Relaxed structures from a DFT study of these cases:
- the etch step (*Ge)2(*SiF)SiF + F2(g) → (*Ge)2SiF2 + *SiF2 (F2 breaking the Si-Si dimer bond; Ge in place of two of the site's Si neighbours) on Si(100)-(2×1), with one F on each dimer atom
- the etch step F2(g) → F (on a further Si) + F (on a further Si and a further Si), with the surface's Si-Si parted (the first reaction of F2 near the Si-Si dimer bond of (*Ge)2(*SiF)SiF; Ge in place of two of the site's Si neighbours) on Si(100)-(2×1), with one F on each dimer atom

They can include metastable forms and reference structures, such as a clean host or a free molecule. Learned potentials proposed many of the starting structures, and made any amorphous part.

A slab (F8Ge2H16Si54), relaxed in r2SCAN+rVV10 with the first 32 atoms held:
80
Lattice="10.8715 0 0 0 10.8715 0 0 0 25" pbc="T T F"
H 0.806 0.806 6.004
H 6.24 0.804 6
H 1.912 1.912 6.004
H 7.35 1.914 6
H 3.523 3.523 6.004
H 8.957 3.522 6
H 4.63 4.63 6.004
H 10.068 4.632 6
H 0.804 6.24 6
H 6.241 6.241 6.004
H 1.914 7.35 6
H 7.348 7.348 6.004
H 3.522 8.957 6
H 8.959 8.959 6.004
H 4.632 10.068 6
H 10.066 10.066 6.004
Si 0 0 6.927
Si 5.436 0 6.927
Si 2.718 2.718 6.927
Si 8.154 2.718 6.927
Si 0 5.436 6.927
Si 5.436 5.436 6.927
Si 2.718 8.154 6.927
Si 8.154 8.154 6.927
Si 4.077 1.359 8.286
Si 9.513 1.359 8.286
Si 1.359 4.077 8.286
Si 6.795 4.077 8.286
Si 4.077 6.795 8.286
Si 9.513 6.795 8.286
Si 1.359 9.513 8.286
Si 6.795 9.513 8.286
Si 8.133 0.021 9.643
Si 5.456 2.698 9.644
Si 10.853 2.738 9.644
Si 8.173 5.417 9.642
Si 2.7 5.453 9.644
Si 0.018 8.136 9.64
Si 5.416 8.172 9.644
Si 2.737 10.853 9.642
Si 1.361 1.36 10.932
Si 4.079 4.075 10.935
Si 6.794 6.792 10.932
Si 9.512 9.513 10.93
Si 6.795 1.359 11.072
Si 9.511 4.077 11.067
Si 1.357 6.796 11.062
Si 4.076 9.514 11.067
Si 10.869 0.003 12.257
Si 2.726 2.71 12.259
Si 5.444 5.427 12.259
Si 8.15 8.156 12.257
Si 10.86 5.451 12.449
Si 2.702 8.165 12.449
Si 8.156 2.719 12.463
Si 5.434 10.869 12.463
Si 9.562 1.298 13.729
Si 4.022 1.409 13.731
Si 6.745 4.132 13.731
Si 9.456 6.856 13.723
Si 6.856 9.463 13.729
Si 1.298 9.569 13.723
Ge 1.398 4.025 13.769
Ge 4.128 6.756 13.768
Si 2.219 0.487 14.937
Si 4.953 3.2 14.943
Si 7.666 5.935 14.937
Si 10.367 8.658 14.93
Si 8.656 10.369 14.931
Si 0.486 2.173 14.96
Si 3.245 4.909 14.987
Si 5.98 7.668 14.96
F 2.62 0.084 16.434
F 5.364 2.79 16.436
F 8.069 5.534 16.435
F 10.761 8.264 16.432
F 8.266 10.76 16.435
F 0.097 2.548 16.467
F 2.871 5.283 16.496
F 5.604 8.056 16.466

A slab (F10Ge2H16Si54), relaxed in r2SCAN+rVV10 with the first 32 atoms held:
82
Lattice="10.8715 0 0 0 10.8715 0 0 0 25" pbc="T T F"
H 0.806 0.806 6.004
H 6.24 0.804 6
H 1.912 1.912 6.004
H 7.35 1.914 6
H 3.523 3.523 6.004
H 8.957 3.522 6
H 4.63 4.63 6.004
H 10.068 4.632 6
H 0.804 6.24 6
H 6.241 6.241 6.004
H 1.914 7.35 6
H 7.348 7.348 6.004
H 3.522 8.957 6
H 8.959 8.959 6.004
H 4.632 10.068 6
H 10.066 10.066 6.004
Si 0 0 6.927
Si 5.436 0 6.927
Si 2.718 2.718 6.927
Si 8.154 2.718 6.927
Si 0 5.436 6.927
Si 5.436 5.436 6.927
Si 2.718 8.154 6.927
Si 8.154 8.154 6.927
Si 4.077 1.359 8.286
Si 9.513 1.359 8.286
Si 1.359 4.077 8.286
Si 6.795 4.077 8.286
Si 4.077 6.795 8.286
Si 9.513 6.795 8.286
Si 1.359 9.513 8.286
Si 6.795 9.513 8.286
Si 8.132 0.026 9.644
Si 5.457 2.7 9.644
Si 10.852 2.735 9.644
Si 8.174 5.411 9.642
Si 2.704 5.452 9.645
Si 0.017 8.138 9.638
Si 5.417 8.17 9.642
Si 2.734 10.854 9.642
Si 1.357 1.359 10.937
Si 4.083 4.075 10.94
Si 6.792 6.785 10.928
Si 9.514 9.521 10.926
Si 6.8 1.37 11.076
Si 9.507 4.066 11.071
Si 1.355 6.794 11.056
Si 4.078 9.516 11.061
Si 8.15 8.156 12.236
Si 10.86 0.009 12.27
Si 2.726 2.71 12.259
Si 5.452 5.421 12.272
Si 10.86 5.441 12.438
Si 2.703 8.166 12.436
Si 5.434 0.008 12.452
Si 8.157 2.719 12.494
Si 4.027 1.414 13.73
Si 9.458 6.853 13.694
Si 6.854 9.466 13.699
Si 1.308 9.569 13.713
Si 9.555 1.287 13.77
Ge 1.392 4.019 13.767
Si 6.752 4.141 13.772
Ge 4.117 6.755 13.759
Si 2.23 0.482 14.935
Si 7.659 5.99 14.93
Si 5.959 7.694 14.935
Si 10.389 8.631 14.906
Si 8.664 10.312 14.924
Si 0.497 2.166 14.974
Si 4.942 3.207 14.957
Si 3.233 4.914 14.985
F 2.634 0.071 16.429
F 5.591 8.09 16.441
F 10.775 8.23 16.407
F 0.153 2.549 16.489
F 5.307 2.792 16.459
F 2.857 5.295 16.492
F 8.07 5.734 16.461
F 8.266 10.555 16.461
F 8.142 2.006 16.786
F 8.181 3.414 16.782

A slab (F10Ge2H16Si54), relaxed in r2SCAN+rVV10 with the first 32 atoms held:
82
Lattice="10.8715 0 0 0 10.8715 0 0 0 25" pbc="T T F"
H 0.806 0.806 6.004
H 6.24 0.804 6
H 1.912 1.912 6.004
H 7.35 1.914 6
H 3.523 3.523 6.004
H 8.957 3.522 6
H 4.63 4.63 6.004
H 10.068 4.632 6
H 0.804 6.24 6
H 6.241 6.241 6.004
H 1.914 7.35 6
H 7.348 7.348 6.004
H 3.522 8.957 6
H 8.959 8.959 6.004
H 4.632 10.068 6
H 10.066 10.066 6.004
Si 0 0 6.927
Si 5.436 0 6.927
Si 2.718 2.718 6.927
Si 8.154 2.718 6.927
Si 0 5.436 6.927
Si 5.436 5.436 6.927
Si 2.718 8.154 6.927
Si 8.154 8.154 6.927
Si 4.077 1.359 8.286
Si 9.513 1.359 8.286
Si 1.359 4.077 8.286
Si 6.795 4.077 8.286
Si 4.077 6.795 8.286
Si 9.513 6.795 8.286
Si 1.359 9.513 8.286
Si 6.795 9.513 8.286
Si 8.146 0.007 9.643
Si 5.461 2.688 9.636
Si 10.853 2.738 9.646
Si 2.698 5.455 9.633
Si 5.432 8.155 9.636
Si 2.742 10.857 9.635
Si 8.163 5.435 9.66
Si 10.869 8.146 9.653
Si 1.371 1.36 10.935
Si 4.102 4.092 10.908
Si 1.349 6.785 11.049
Si 6.84 6.859 10.978
Si 4.08 9.498 11.032
Si 9.461 9.481 10.974
Si 6.791 1.338 11.059
Si 9.504 4.073 11.072
Si 2.731 2.771 12.249
Si 5.448 5.459 12.221
Si 10.859 10.87 12.231
Si 2.7 8.167 12.411
Si 8.014 8.309 12.419
Si 5.478 10.796 12.439
Si 8.156 2.679 12.458
Si 10.852 5.452 12.453
Si 3.83 1.176 13.531
Si 9.562 1.263 13.722
Si 6.785 4.184 13.667
Ge 4.159 6.806 13.724
Si 9.426 6.881 13.661
Si 1.232 9.498 13.678
Ge 1.397 4.021 13.796
Si 6.607 9.702 14.234
Si 2.112 0.383 14.912
F 4.667 2.051 14.923
Si 7.711 5.944 14.913
Si 10.342 8.602 14.927
Si 0.466 2.146 14.961
Si 3.165 5.078 15.006
Si 5.99 7.604 15.042
Si 8.709 10.361 15.02
Si 5.11 3.698 15.203
F 5.699 10.536 15.374
F 2.656 0.054 16.377
F 8.132 5.446 16.377
F 10.815 8.196 16.403
F 0.104 2.528 16.471
F 2.704 5.526 16.468
F 8.623 10.851 16.548
F 5.5 7.658 16.57
F 5.574 3.557 16.705

A slab (F10Ge2H16Si54), relaxed in r2SCAN+rVV10 with the first 32 atoms held:
82
Lattice="10.8715 0 0 0 10.8715 0 0 0 25" pbc="T T F"
H 0.806 0.806 6.004
H 6.24 0.804 6
H 1.912 1.912 6.004
H 7.35 1.914 6
H 3.523 3.523 6.004
H 8.957 3.522 6
H 4.63 4.63 6.004
H 10.068 4.632 6
H 0.804 6.24 6
H 6.241 6.241 6.004
H 1.914 7.35 6
H 7.348 7.348 6.004
H 3.522 8.957 6
H 8.959 8.959 6.004
H 4.632 10.068 6
H 10.066 10.066 6.004
Si 0 0 6.927
Si 5.436 0 6.927
Si 2.718 2.718 6.927
Si 8.154 2.718 6.927
Si 0 5.436 6.927
Si 5.436 5.436 6.927
Si 2.718 8.154 6.927
Si 8.154 8.154 6.927
Si 4.077 1.359 8.286
Si 9.513 1.359 8.286
Si 1.359 4.077 8.286
Si 6.795 4.077 8.286
Si 4.077 6.795 8.286
Si 9.513 6.795 8.286
Si 1.359 9.513 8.286
Si 6.795 9.513 8.286
Si 8.136 0.018 9.646
Si 5.46 2.694 9.644
Si 10.867 2.732 9.64
Si 8.158 5.424 9.64
Si 2.697 5.457 9.645
Si 0.018 8.136 9.645
Si 5.421 8.159 9.641
Si 2.73 10.867 9.64
Si 4.079 4.074 10.928
Si 9.513 9.513 10.939
Si 1.376 1.377 10.961
Si 9.513 4.079 11.029
Si 6.776 6.778 10.962
Si 4.074 9.512 11.029
Si 6.797 1.356 11.076
Si 1.358 6.796 11.07
Si 0.004 0.009 12.266
Si 2.757 2.738 12.295
Si 5.415 5.397 12.295
Si 8.145 8.15 12.266
Si 8.186 2.729 12.435
Si 10.837 5.438 12.429
Si 2.716 8.188 12.429
Si 5.425 10.84 12.436
Si 9.559 1.299 13.73
Si 4.014 1.363 13.719
Si 6.792 4.139 13.718
Si 9.463 6.858 13.726
Si 6.854 9.466 13.731
Si 1.296 9.563 13.726
Ge 1.364 4.01 13.765
Ge 4.144 6.788 13.766
Si 10.353 8.672 14.925
Si 8.658 10.367 14.924
Si 2.211 0.47 14.953
Si 0.474 2.159 14.979
Si 5.555 2.599 14.982
Si 7.684 5.942 14.952
Si 5.995 7.678 14.979
Si 2.564 5.588 15.066
F 6.623 1.531 15.512
F 1.468 6.685 15.465
F 4.921 3.236 16.286
F 2.633 0.071 16.445
F 3.1 5.05 16.449
F 8.083 5.52 16.444
F 0.09 2.553 16.48
F 5.602 8.062 16.481
F 10.631 8.394 16.475
F 8.37 10.656 16.469
